Relaxed surfaces of C4CaHg (P6/mmm)

Miller indices refer to the conventional cell with roughly a = 4.9 Å, c = 8.0 Å. A slab's termination, or an adsorbate's site, needn't be the most stable one. Unless it was free, the lattice is the bulk crystal's, which may come from another functional.

A (0001) slab (16 C, 4 Ca and 4 Hg atoms), relaxed in r2SCAN+rVV10 with the first 11 atoms held:
24
Lattice="4.9503 0 0 -2.4752 4.2871 0 0 0 28.7026" pbc="T T F"
Hg 2.475 1.429 11.505
Hg 0 2.858 11.505
Ca 0 0 13.203
C 1.243 0.718 15.5
C 3.707 0.718 15.5
C 0 1.436 15.5
C 2.475 1.429 15.5
C 0 2.858 15.5
C 2.475 2.851 15.5
C -1.232 3.569 15.5
C 1.232 3.569 15.5
C 1.24 0.716 7.425
C 3.711 0.716 7.425
C 0 1.432 7.425
C 2.475 2.856 7.425
C -1.235 3.571 7.425
C 1.235 3.571 7.425
C 2.475 1.429 7.452
C 0 2.858 7.452
Ca 0 0 9.804
Ca 0 0 17.795
Hg 2.475 1.429 19.595
Hg 0 2.858 19.595
Ca 0 0 21.162

A (10-12) slab (32 C, 8 Ca and 8 Hg atoms), relaxed in r2SCAN+rVV10:
48
Lattice="4.9503 0 0 0 11.72 0 0 0 26.2719" pbc="T T F"
Ca 0 0.332 7.752
Hg 2.475 4.251 7.874
C 0 9.791 8.028
C 2.475 9.835 8.012
C 1.243 9.165 8.323
C 3.707 9.165 8.323
C 1.241 7.939 9.11
C 3.71 7.939 9.11
C 0 7.396 9.555
C 2.475 7.382 9.555
Hg 2.475 1.637 9.713
Ca 0 3.632 9.996
C 0 6.32 10.503
C 2.475 6.325 10.521
Ca 2.475 10.057 10.472
Hg 0 0.701 10.941
C 1.243 5.816 11.016
C 3.707 5.816 11.016
C 1.243 4.828 12.07
C 3.708 4.828 12.07
C 0 4.352 12.603
C 2.475 4.356 12.597
Hg 0 10.246 12.687
Ca 2.475 0.748 13.142
Ca 0 7.01 13.129
Hg 2.475 9.232 13.585
C 0 3.402 13.674
C 2.475 3.406 13.669
C 1.233 2.93 14.202
C 3.718 2.93 14.202
C 1.232 1.942 15.256
C 3.718 1.942 15.256
Hg 2.475 7.057 15.331
C 0 1.433 15.751
C 2.475 1.438 15.769
Ca 0 9.421 15.8
Ca 2.475 4.126 16.276
Hg 0 6.121 16.559
C 0 0.376 16.717
C 2.475 0.362 16.717
C 1.234 11.539 17.162
C 3.716 11.539 17.162
C 1.232 10.313 17.949
C 3.718 10.313 17.949
C 2.475 9.688 18.244
C 0 9.643 18.26
Hg 0 3.507 18.398
Ca 2.475 7.426 18.519

A (10-10) slab (48 C, 12 Ca and 12 Hg atoms), relaxed in r2SCAN+rVV10:
72
Lattice="4.9503 0 0 0 15.9802 0 0 0 27.8813" pbc="T T F"
Ca 0 2.085 6.922
Ca 0 5.905 6.922
Hg 2.475 3.995 8.052
C 1.236 0.663 8.309
C 3.715 0.663 8.309
C 1.236 7.327 8.309
C 3.715 7.327 8.309
C 0 0.397 8.983
C 2.475 0.396 8.952
C 0 7.593 8.983
C 2.475 7.594 8.952
Hg 2.475 11.985 9.3
Hg 0 3.995 9.792
C 0 0.049 10.386
C 0 7.941 10.386
C 2.475 7.993 10.359
C 2.475 15.977 10.359
Hg 0 11.985 10.7
C 1.234 8.032 11.079
C 3.716 8.032 11.079
C 1.234 15.939 11.079
C 3.716 15.939 11.079
Ca 2.475 2.307 11.417
Ca 2.475 5.683 11.417
Ca 2.475 10.301 12.067
Ca 2.475 13.67 12.067
C 1.234 8.027 12.525
C 3.716 8.027 12.525
C 1.234 15.943 12.525
C 3.716 15.943 12.525
Hg 0 3.995 12.798
C 2.475 0.007 13.231
C 0 8.028 13.223
C 2.475 7.983 13.231
C 0 15.942 13.223
Hg 0 11.985 13.614
Hg 2.475 3.995 14.267
C 2.475 0.038 14.658
C 0 7.997 14.65
C 2.475 7.952 14.658
C 0 15.973 14.65
Hg 2.475 11.985 15.084
C 1.241 0.037 15.357
C 3.709 0.037 15.357
C 1.241 7.953 15.357
C 3.709 7.953 15.357
Ca 0 2.311 15.814
Ca 0 5.679 15.814
Ca 0 10.297 16.464
Ca 0 13.673 16.464
C 1.241 0.042 16.802
C 3.709 0.042 16.802
C 1.241 7.949 16.802
C 3.709 7.949 16.802
Hg 2.475 3.995 17.182
C 0 0.003 17.523
C 0 7.987 17.523
C 2.475 8.039 17.496
C 2.475 15.931 17.496
Hg 2.475 11.985 18.089
Hg 0 3.995 18.582
C 0 8.386 18.929
C 2.475 8.387 18.899
C 0 15.584 18.929
C 2.475 15.583 18.899
C 1.24 8.653 19.572
C 3.711 8.653 19.572
C 1.24 15.317 19.572
C 3.711 15.317 19.572
Hg 0 11.985 19.83
Ca 2.475 10.076 20.959
Ca 2.475 13.895 20.959

A (10-11) slab (40 C, 10 Ca and 10 Hg atoms), relaxed in r2SCAN+rVV10:
60
Lattice="4.9503 0 0 2.4752 9.0676 0 0 0 32.6492" pbc="T T F"
Ca 2.475 0.196 7.092
Hg 4.95 2.347 7.368
C 3.711 7.561 8.142
C 6.189 7.561 8.142
C 2.475 7.002 8.556
C 4.95 6.987 8.575
Ca 2.475 3.017 9.515
C 2.475 5.892 9.507
C 4.95 5.914 9.545
Hg 4.95 0.958 10.038
C 3.718 5.432 10.061
C 6.183 5.431 10.061
C 3.719 4.602 11.249
C 6.182 4.602 11.249
Hg 2.475 0.239 11.327
C 2.475 4.249 11.87
C 4.95 4.245 11.859
Ca 2.475 6.952 11.878
C 2.475 3.561 13.122
C 4.95 3.582 13.126
Ca 4.95 0.91 13.42
C 1.244 3.255 13.762
C 3.707 3.255 13.762
Hg 4.95 7.833 13.821
C 1.244 2.618 15.052
C 3.706 2.618 15.052
Hg 2.475 7.165 15.077
Ca 4.95 4.973 15.472
C 2.475 2.295 15.683
C 4.95 2.296 15.695
C 2.475 1.651 16.954
C 4.95 1.651 16.966
Ca 4.95 8.041 17.177
C 1.231 1.328 17.597
C 3.72 1.328 17.597
Hg 2.475 5.849 17.572
Hg 4.95 5.181 18.829
C 1.232 0.691 18.887
C 3.719 0.691 18.887
Ca 2.475 3.037 19.229
C 2.475 0.365 19.524
C 4.95 0.385 19.527
Ca 2.475 6.062 20.771
C 2.475 8.766 20.779
C 4.95 8.77 20.791
Hg 4.951 3.707 21.322
C 3.719 8.412 21.4
C 6.181 8.412 21.4
Hg 2.475 2.989 22.611
C 3.718 7.583 22.588
C 6.183 7.583 22.588
Ca 4.95 0.93 23.134
C 2.475 7.122 23.142
C 4.95 7.101 23.104
C 2.475 6.013 24.094
C 4.95 6.027 24.074
C 3.711 5.453 24.507
C 6.189 5.453 24.507
Hg 2.475 1.6 25.281
Ca 4.95 3.751 25.558

A (20-23) slab (56 C, 14 Ca and 14 Hg atoms), relaxed in r2SCAN+rVV10 with the first 32 atoms held:
84
Lattice="4.9503 0 0 2.4752 20.5129 0 0 0 27.5416" pbc="T T F"
Hg 4.95 1.32 11.682
Ca 4.95 19.615 11.731
Hg 4.95 11.129 12.239
Ca 2.475 13.347 12.19
C 1.243 5.774 12.52
C 3.707 5.774 12.52
C 2.475 16.037 12.512
C 4.95 16.033 12.517
C 2.475 5.329 13.074
C 4.95 5.324 13.079
C 3.718 15.587 13.071
C 6.182 15.587 13.071
Ca 4.95 8.014 13.401
Hg 2.475 10.233 13.352
Ca 2.475 1.747 13.86
Hg 2.475 20.041 13.909
C 2.475 4.437 14.182
C 4.95 4.433 14.187
C 3.718 14.687 14.19
C 6.182 14.687 14.19
C 1.232 3.987 14.741
C 3.718 3.987 14.741
C 2.475 14.237 14.749
C 4.95 14.241 14.744
Hg 4.95 19.145 15.022
Ca 2.475 16.927 15.071
Ca 4.95 10.659 15.53
Hg 2.475 8.441 15.579
C 1.232 3.087 15.859
C 3.718 3.087 15.859
C 2.475 13.345 15.857
C 4.95 13.349 15.852
Ca 4.95 2.015 7.893
C 1.236 0.055 8.002
C 3.714 0.055 8.002
C 2.475 19.947 8.376
C 4.95 19.977 8.36
Ca 4.95 16.118 8.77
Hg 2.475 14.374 9.066
C 4.95 18.803 9.231
C 2.475 18.813 9.268
Ca 2.475 10.976 9.351
C 1.24 8.976 9.651
C 3.711 8.976 9.651
C 3.708 18.296 9.744
C 6.193 18.296 9.744
C 2.475 8.36 10.037
C 4.95 8.382 10.018
Hg 4.95 13.223 10.178
Hg 2.475 2.44 10.369
Ca 4.95 4.364 10.665
C 3.709 17.334 10.822
C 6.192 17.334 10.822
C 2.475 7.237 10.946
C 4.95 7.215 10.9
C 1.242 6.72 11.422
C 3.708 6.72 11.422
C 2.475 16.893 11.373
C 4.95 16.907 11.391
C 2.475 2.591 16.381
C 4.95 2.595 16.365
C 3.708 12.908 16.414
C 6.192 12.908 16.414
Ca 2.475 5.393 16.634
Hg 4.95 7.423 16.661
Hg 4.95 17.066 17.098
C 2.475 1.461 17.306
C 4.95 1.485 17.293
C 3.708 11.937 17.49
C 6.193 11.937 17.49
C 1.234 0.874 17.685
C 3.716 0.874 17.685
Ca 2.475 19.376 17.922
C 2.475 11.405 17.953
C 4.95 11.424 18
Hg 2.475 15.916 18.189
Ca 4.95 14.13 18.45
C 4.95 10.23 18.849
C 2.475 10.254 18.831
Hg 4.95 5.443 18.861
C 1.239 9.633 19.202
C 3.711 9.633 19.202
Hg 2.475 4.063 19.566
Ca 2.475 7.661 19.556

A (10-13) slab (40 C, 10 Ca and 10 Hg atoms), relaxed in r2SCAN+rVV10:
60
Lattice="4.9503 0 0 2.4752 15.1412 0 0 0 25.5845" pbc="T T F"
C 4.95 12.954 7.909
C 2.475 12.941 7.969
Ca 4.95 0.137 8.084
Hg 4.95 4.582 8.104
C 3.716 12.239 8.073
C 6.185 12.239 8.073
Ca 2.475 6.391 8.471
C 3.714 10.855 8.54
C 6.186 10.855 8.54
Hg 2.475 3.251 8.796
C 2.475 10.218 8.846
C 4.95 10.206 8.842
C 2.475 8.947 9.514
C 4.95 8.948 9.528
C 3.719 8.334 9.894
C 6.182 8.334 9.894
Hg 2.475 0.864 10.334
Ca 4.95 12.741 10.325
C 1.232 7.135 10.71
C 3.718 7.135 10.71
Ca 4.95 2.899 10.889
C 2.475 6.556 11.135
C 4.95 6.555 11.124
Hg 2.475 14.907 11.294
C 2.475 5.384 11.96
C 4.95 5.395 11.963
Ca 2.475 9.092 12.194
C 1.243 4.805 12.377
C 3.707 4.805 12.377
Hg 2.475 12.41 12.529
Hg 4.95 11.164 13.055
C 1.243 3.628 13.208
C 3.707 3.628 13.208
Ca 4.95 14.482 13.39
C 2.475 3.048 13.625
C 4.95 3.038 13.622
Hg 4.95 8.667 14.291
C 2.475 1.877 14.449
C 4.95 1.878 14.461
Ca 4.95 5.534 14.696
C 1.232 1.298 14.874
C 3.718 1.298 14.874
Hg 2.475 7.569 15.25
Ca 2.475 10.833 15.26
C 1.231 0.099 15.691
C 3.719 0.099 15.691
C 2.475 14.626 16.057
C 4.95 14.627 16.07
C 2.475 13.368 16.743
C 4.95 13.356 16.739
Hg 2.475 5.182 16.789
C 3.711 12.719 17.044
C 6.19 12.719 17.044
Ca 2.475 2.042 17.113
Hg 4.95 3.851 17.48
Ca 4.95 8.296 17.501
C 3.71 11.335 17.511
C 6.191 11.335 17.511
C 4.95 10.633 17.615
C 2.475 10.62 17.676

A (11-22) slab (48 C, 12 Ca and 12 Hg atoms), relaxed in r2SCAN+rVV10:
72
Lattice="8.5742 0 0 0 9.3993 0 0 0 27.6346" pbc="T T F"
Ca 0 2.297 7.422
Ca 4.287 0.965 8.277
C 0.698 0.326 8.442
C 7.877 0.326 8.442
Hg 2.789 3.834 8.351
Hg 5.785 3.834 8.351
C 2.856 8.587 8.938
C 5.718 8.587 8.938
C 1.45 8.628 8.999
C 7.124 8.628 8.999
Ca 0 5.059 9.374
C 3.553 7.647 9.721
C 5.021 7.647 9.721
C 0.72 7.653 9.761
C 7.854 7.653 9.761
Hg 1.465 2.33 10.613
Hg 7.109 2.33 10.613
C 1.443 6.826 10.687
C 2.865 6.83 10.67
C 5.709 6.83 10.67
C 7.131 6.826 10.687
Ca 4.287 3.437 11.55
C 0.715 6.116 11.712
C 3.575 6.1 11.675
C 4.999 6.1 11.675
C 7.859 6.116 11.712
Ca 0 8.73 12.026
Hg 2.838 0.848 12.741
Hg 5.736 0.848 12.741
C 2.848 5.443 12.736
C 5.726 5.443 12.736
C 1.433 5.47 12.755
C 7.141 5.47 12.755
Ca 0 2.244 13.734
C 3.573 4.817 13.807
C 5.001 4.817 13.807
C 0.714 4.856 13.828
C 7.86 4.856 13.828
Ca 4.287 7.43 13.901
C 1.439 4.23 14.899
C 2.854 4.204 14.879
C 5.72 4.204 14.879
C 7.135 4.23 14.899
Hg 1.449 8.826 14.894
Hg 7.125 8.826 14.894
Ca 4.287 0.944 15.609
C 3.572 3.558 15.923
C 5.003 3.558 15.923
C 0.712 3.573 15.959
C 7.862 3.573 15.959
Ca 0 6.237 16.085
C 2.844 2.847 16.947
C 5.73 2.847 16.947
C 1.422 2.844 16.965
C 7.152 2.844 16.965
Hg 2.822 7.343 17.022
Hg 5.752 7.343 17.022
C 0.734 2.027 17.914
C 3.567 2.021 17.874
C 5.007 2.021 17.874
C 7.84 2.027 17.914
Ca 4.287 4.615 18.261
C 2.837 1.045 18.635
C 5.738 1.045 18.635
C 1.431 1.087 18.696
C 7.144 1.087 18.696
C 3.59 9.347 19.192
C 4.985 9.347 19.192
Hg 1.498 5.839 19.283
Hg 7.076 5.839 19.283
Ca 0 8.709 19.358
Ca 4.287 7.377 20.212

A (21-32) slab (64 C, 16 Ca and 16 Hg atoms), relaxed in r2SCAN+rVV10:
96
Lattice="9.3993 0 0 -4.185 12.0146 0 0 0 28.0243" pbc="T T F"
C 0.957 3.733 7.909
C 1.642 4.753 8.016
Ca 7.421 0.428 8.268
Ca 5.479 6.863 8.361
C 0.134 1.405 8.514
C 0.896 2.542 8.673
Hg -1.071 8.607 8.698
Hg 0.378 11.09 8.97
C 2.547 5.1 9.054
C 4.944 11.075 9.145
C 3.273 6.273 9.228
C 0.389 0.296 9.396
Hg 6.839 3.929 9.619
Ca 2.331 8.478 9.7
C 4.701 8.679 9.692
C 1.841 2.754 9.797
C 2.573 3.98 10.003
C 5.216 9.972 9.989
Ca 4.501 1.983 10.153
C 1.251 0.465 10.539
Hg -1.18 6.338 10.542
C 3.993 6.425 10.459
C 4.694 7.686 10.706
C 1.914 1.7 10.771
C 3.312 4.184 11.232
C -3.469 10.179 11.229
C 3.985 5.415 11.469
C -2.852 11.436 11.496
Hg 1.791 11.539 11.524
Ca -0.797 9.586 11.75
C 2.624 1.917 12.011
Hg 7.216 2.101 11.955
Ca 0.688 3.801 11.973
C 5.307 7.899 11.981
C 3.29 3.165 12.247
C 5.941 9.141 12.232
C 4.622 5.644 12.726
C -2.192 11.669 12.76
Hg 0.479 6.91 12.936
C 2.626 0.899 12.998
C 5.268 6.896 12.985
Ca 7.218 5.045 13.343
Ca 4.582 11.269 13.32
C 3.925 3.402 13.503
C -2.855 9.396 13.511
Hg 1.855 9.426 13.478
C 4.572 4.634 13.75
C -2.216 10.65 13.761
C 3.246 1.141 14.263
C 5.857 7.157 14.274
C 3.885 2.395 14.514
Hg 8.574 2.365 14.547
C -2.896 8.39 14.522
Ca 5.847 0.523 14.705
Ca 3.21 6.746 14.681
C 5.161 4.896 15.039
C -1.596 10.892 15.026
Hg 0.55 4.881 15.089
C 3.222 0.122 15.265
C 5.807 6.147 15.298
C 4.488 2.65 15.793
C -2.261 8.627 15.778
C 5.121 3.892 16.043
C -1.594 9.874 16.014
Ca 0.342 7.99 16.051
Hg 3.213 9.69 16.069
Ca 1.826 2.205 16.274
Hg 8.637 0.252 16.501
C 3.882 0.356 16.528
C 6.443 6.376 16.555
C 4.498 1.612 16.796
C -2.283 7.607 16.792
C 5.735 4.105 17.318
C -0.885 10.091 17.253
Hg 2.209 5.453 17.482
C -0.222 11.326 17.486
C 6.436 5.366 17.565
Ca 5.928 9.808 17.872
C 5.213 1.819 18.035
C -1.543 7.811 18.022
C -0.811 9.037 18.227
C 5.728 3.113 18.332
Ca 8.098 3.313 18.324
Hg 3.589 7.862 18.405
C 0.64 11.495 18.629
C 7.155 5.518 18.796
C 5.485 0.716 18.879
C -1.518 6.692 18.97
Hg 0.651 0.701 19.054
Hg 2.101 3.184 19.326
C 0.133 9.25 19.352
C 0.896 10.387 19.51
Ca 4.95 4.928 19.663
Ca 3.007 11.363 19.757
C -0.612 7.038 20.008
C 0.072 8.058 20.116

A (21-34) slab (72 C, 18 Ca and 18 Hg atoms), relaxed in r2SCAN+rVV10:
108
Lattice="11.72 0 0 5.4472 11.4975 0 0 0 25.9675" pbc="T T F"
C 5.947 7.95 7.643
Ca 0.526 0.405 7.802
C 6.368 6.779 7.795
Hg 12.585 6.83 7.983
Ca 9.851 4.958 8.086
C 9.594 2.57 8.199
Hg 13.148 3.953 8.188
C 16.251 9.97 8.229
C 10.058 1.276 8.324
C 7.656 4.167 8.283
C 4.89 8.62 8.326
Ca 12.4 10.079 8.37
C 8.227 2.905 8.573
C 5.894 5.82 8.71
C 9.212 0.26 8.898
C 6.474 4.54 8.933
Hg 9.384 10.617 8.942
C 15.118 10.372 8.986
C 4.297 7.675 9.294
C 7.554 1.989 9.454
C 4.799 6.346 9.488
C 8.053 0.672 9.637
Ca 3.714 2.068 9.625
Hg 10.37 7.99 9.601
C 5.872 3.719 9.944
Ca 6.928 8.074 10.032
C 14.484 9.499 9.959
C 14.98 8.173 10.143
C 6.418 2.424 10.191
C 4.274 5.529 10.547
Hg 12.453 2.456 10.568
C 12.917 11.312 10.642
C 4.808 4.228 10.772
C 13.445 9.997 10.829
Hg 7.225 11.266 10.764
Ca 12.327 5.678 11.01
C 5.888 1.599 11.248
C 14.47 7.362 11.204
Ca 10.161 0.136 11.28
C 3.268 6.044 11.406
Hg 9.219 6.125 11.431
C 6.427 0.309 11.47
C 4.334 3.432 11.879
C 12.939 9.186 11.892
Hg 10.295 3.538 12.034
C 4.874 2.126 12.114
C 13.46 7.887 12.095
Ca 9.283 9.343 12.34
Ca 7.005 3.866 12.376
C 2.804 5.253 12.528
C 11.399 11.013 12.561
C 3.342 3.956 12.752
Hg 6.073 9.716 12.835
C 11.937 9.704 12.769
Hg 7.132 7.08 13.133
C 4.416 1.342 13.215
C 12.989 7.092 13.199
C 4.954 0.045 13.44
C 13.527 5.783 13.406
Ca 0.754 1.432 13.591
Ca 3.923 7.453 13.628
Hg 9.183 1.761 13.933
C 2.884 3.172 13.854
C 11.465 8.909 13.873
C 3.424 1.867 14.088
C 11.986 7.609 14.076
C 13.051 4.989 14.497
Hg 15.706 10.671 14.536
C 9.938 10.752 14.562
C 1.87 3.699 14.72
Ca 9.317 5.162 14.687
C 10.455 9.434 14.763
Ca 12.599 11.117 14.958
C 11.48 6.799 15.139
C 2.95 1.071 15.196
Hg 5.98 5.53 15.204
C 12.008 5.484 15.326
Hg 7.025 2.843 15.399
C 8.931 11.266 15.42
C 13.06 2.874 15.777
C 9.945 8.623 15.825
Ca 6.277 8.722 15.935
C 1.886 1.579 16.023
C 10.441 7.297 16.008
Ca 4.044 3.23 16.343
C 11.425 4.626 16.33
Hg 14.555 8.806 16.367
C 11.924 3.309 16.514
C 8.406 10.45 16.479
C 8.908 9.121 16.673
C 1.284 0.759 17.035
Hg 3.821 6.179 17.026
C 9.808 6.423 16.982
C 10.266 5.038 17.069
C 7.312 10.975 17.258
C 11.251 2.393 17.395
C 9.42 4.022 17.644
Ca 12.526 6.716 17.597
C 8.316 8.176 17.641
C 11.822 1.132 17.684
C 8.674 6.825 17.738
Hg 6.331 1.345 17.78
C 9.884 2.729 17.769
Ca 9.628 0.34 17.882
Hg 12.34 9.966 17.985
Ca 7.232 4.893 18.165
C 6.837 10.017 18.173
C 7.258 8.846 18.325

A (21-31) slab (56 C, 14 Ca and 14 Hg atoms), relaxed in r2SCAN+rVV10 with the first 36 atoms held:
84
Lattice="9.3993 0 0 2.8814 11.3603 0 0 0 27.1852" pbc="T T F"
Hg 3.396 0.87 11.475
C 8.096 0.872 11.469
C 4.84 6.544 11.476
C 5.489 5.306 11.74
Ca 6.138 8.915 11.667
C 11.632 10.983 11.735
C 6.792 2.818 12.269
C 3.53 8.502 12.274
Ca 9.024 10.57 12.342
C 7.441 1.58 12.533
C 4.185 7.252 12.54
Hg 8.885 7.255 12.534
C 5.489 4.769 13.057
Hg 10.188 4.767 13.063
C 11.632 10.441 13.064
Ca 0.65 1.451 13.255
C 6.143 3.52 13.323
C 2.881 9.203 13.328
C 7.441 1.038 13.862
Ca 3.535 3.107 13.93
C 4.185 6.715 13.857
C 4.834 5.477 14.121
C 10.977 11.149 14.128
Hg 6.277 11.152 14.122
C 2.881 8.666 14.645
C 6.143 2.978 14.653
Hg 7.581 8.664 14.651
Ca 7.442 5.348 14.843
C 6.792 1.74 14.916
C 3.536 7.417 14.911
C 10.977 10.612 15.445
C 4.834 4.935 15.45
Ca 10.328 7.004 15.518
C 5.489 3.686 15.716
Hg 10.188 3.688 15.71
C 11.626 9.374 15.709
C 5.201 8.304 7.799
C 5.622 7.154 7.937
Hg 10.717 6.865 8.015
Ca 1.953 1.359 8.231
Hg 3.043 4.359 8.185
Ca 5.877 2.896 8.401
C 4.11 10.494 8.494
C 4.483 9.172 8.654
C 5.598 6.36 9.114
Hg 7.803 11.238 9.155
C 9.244 1.011 9.273
C 6.194 5.121 9.339
C 3.232 11.056 9.482
Ca 8.626 4.944 9.731
Hg 8.951 8.581 9.833
C 7.651 2.77 9.945
C 4.253 8.391 9.89
C 4.853 7.102 10.136
C 8.314 1.538 10.197
C 6.136 4.603 10.671
C 2.961 10.336 10.702
Hg 2.098 3.4 10.886
C 6.843 3.357 10.948
C 3.553 9.071 10.949
Ca 2.183 6.684 10.968
C 6.732 1.195 16.231
C 3.513 6.848 16.235
Ca 4.898 9.223 16.311
Hg 2.091 1.076 16.454
C 4.111 5.588 16.483
C 10.328 11.315 16.513
C 5.281 3.025 16.991
C 11.6 8.81 17.045
C 5.934 1.791 17.242
C 2.8 7.521 17.291
Hg 7.452 7.512 17.426
Ca 7.856 10.975 17.505
C 3.853 4.873 17.709
C 10.269 10.793 17.845
C 4.366 3.564 17.922
Hg 8.696 4.842 17.97
C 10.85 9.549 18.065
C 2.57 6.739 18.526
Ca 7.863 1.694 18.556
C 2.968 5.427 18.694
Ca 2.273 3.205 18.932
C 10.803 8.744 19.233
C 11.229 7.596 19.372

A (21-33) slab (64 C, 16 Ca and 16 Hg atoms), relaxed in r2SCAN+rVV10 with the first 40 atoms held:
96
Lattice="9.3993 0 0 -1.3036 13.0323 0 0 0 27.0088" pbc="T T F"
C 6.792 6.321 11.197
C 6.143 12.833 11.193
C 6.792 3.5 11.659
C 6.137 10.02 11.663
Hg 2.092 2.09 11.889
C 6.792 2.096 11.888
C 6.137 8.603 11.895
Ca -0.654 9.336 11.93
Ca 3.535 5.055 12.31
C 6.143 5.788 12.345
Hg 0.789 12.301 12.351
C 5.489 12.295 12.352
C 6.143 4.371 12.577
C 5.489 10.891 12.582
C 6.137 1.558 13.047
C 5.489 8.071 13.043
C 6.137 0.142 13.279
Ca 8.745 0.875 13.314
Hg 0.789 6.66 13.274
C 5.489 6.667 13.273
Hg 0.789 3.84 13.735
C 5.489 3.833 13.736
Ca 2.232 9.625 13.695
C 4.84 10.358 13.73
C 5.489 2.429 13.966
C 4.84 8.941 13.962
C 4.834 6.129 14.432
C 4.185 12.641 14.427
C 4.834 4.712 14.663
Ca 7.442 5.445 14.699
Hg -0.515 11.231 14.658
C 4.185 11.237 14.657
Ca 2.232 1.163 15.079
C 4.84 1.897 15.114
Hg -0.515 8.41 15.119
C 4.185 8.404 15.12
C 4.84 0.48 15.346
C 4.185 7 15.35
C 4.185 4.179 15.812
C 3.53 10.7 15.816
C -0.464 9.295 7.837
C -0.57 8.071 7.927
Ca 6.683 4.274 8.111
C -0.872 11.72 8.476
Ca 1.921 0.511 8.601
C 8.355 10.356 8.573
C 8.143 7.32 8.916
C 9.066 0.93 9.107
C 8.121 5.946 9.107
Hg 3.972 5.944 9.222
C 7.687 12.556 9.293
Hg 3.789 3.076 9.57
C 8.165 3.166 9.611
Ca 4.782 8.975 9.583
C 7.503 9.699 9.6
Ca 0.652 4.628 9.85
C 7.458 8.272 9.799
C 8.219 1.768 9.868
C 7.463 5.453 10.277
C 6.858 11.975 10.317
C 7.482 4.013 10.52
C 6.814 10.57 10.511
Hg 2.319 10.691 10.477
Ca 4.78 0.494 11.017
C 7.461 1.211 10.968
Hg 2.261 7.713 10.984
C 6.775 7.721 10.955
C 4.192 2.776 16.048
C 3.522 9.289 16.045
Ca 6.233 9.996 15.963
Hg 8.687 2.903 16.076
Hg 7.381 13.014 16.34
C 3.507 6.487 16.498
C 2.857 12.962 16.497
C 3.503 5.045 16.725
C 2.82 11.556 16.695
Ca 0.912 5.93 17.137
C 3.496 2.225 17.197
C 2.79 8.735 17.163
C 3.457 0.797 17.4
C 2.847 7.336 17.419
Hg 7.278 7.288 17.378
Ca 6.141 1.539 17.498
C 1.994 10.974 17.724
C 2.787 4.544 17.858
Hg 6.893 4.502 17.916
C 1.951 9.571 17.935
C 2.774 3.172 18.054
C 2.593 0.136 18.415
C 1.138 11.804 18.526
Ca -0.284 9.918 18.587
Hg 5.952 11.805 18.647
C 2.063 2.42 19.026
Ca 4.17 6.152 19.011
C 1.979 1.195 19.124
Hg 5.677 8.978 19.168
